Relaxed structures from a DFT study of the gas-phase protolysis MoH2Cp2 + CH3OH → MoH2(CH3O)Cp + CpH

They can include metastable forms and fragments. Learned potentials proposed many of the starting structures.

A free molecule (6 C, 10 H, 1 Mo and 1 O atoms, singlet), relaxed in ωB97X-D3(BJ):
18
pbc="F F F"
Mo 0 0.151 -0.119
C 1.076 2.298 -2.2
H 0.872 3.265 -1.711
H 2.122 2.286 -2.548
H 0.408 2.186 -3.069
O 0.869 1.247 -1.294
C 0.868 -1.55 0.92
H 1.911 -1.829 0.772
C 0.361 -0.657 1.929
H 0.944 -0.122 2.677
C -1.062 -0.65 1.821
H -1.741 -0.058 2.432
C -1.438 -1.492 0.757
H -2.455 -1.659 0.408
C -0.259 -2.045 0.174
H -0.232 -2.754 -0.653
H -1.419 0.029 -0.985
H -0.825 1.353 0.69

The reactants' complex (11 C, 16 H, 1 Mo and 1 O atoms, singlet), relaxed in ωB97X-D3(BJ):
29
pbc="F F F"
Mo 0.267 -0.159 0.704
C -0.341 -2.344 1.162
H -1.043 -2.62 1.946
C 1.065 -2.185 1.32
H 1.63 -2.362 2.233
C 1.592 -1.82 0.037
H 2.644 -1.666 -0.196
C 0.512 -1.741 -0.903
H 0.579 -1.526 -1.968
C -0.678 -2.072 -0.191
H -1.68 -2.105 -0.615
C 2.083 1.12 0.54
H 3.045 0.725 0.219
C 1.625 1.203 1.897
H 2.164 0.892 2.789
C 0.351 1.839 1.867
H -0.272 2.058 2.732
C 0.025 2.136 0.517
H -0.89 2.617 0.175
C 1.089 1.692 -0.321
H 1.145 1.818 -1.4
H -1.268 0.196 0.128
H -0.766 -0.209 2.015
C -2.465 0.821 -2.587
H -3.004 -0.09 -2.262
H -2.77 1.652 -1.924
H -2.788 1.063 -3.611
O -1.064 0.636 -2.607
H -0.784 0.43 -1.696
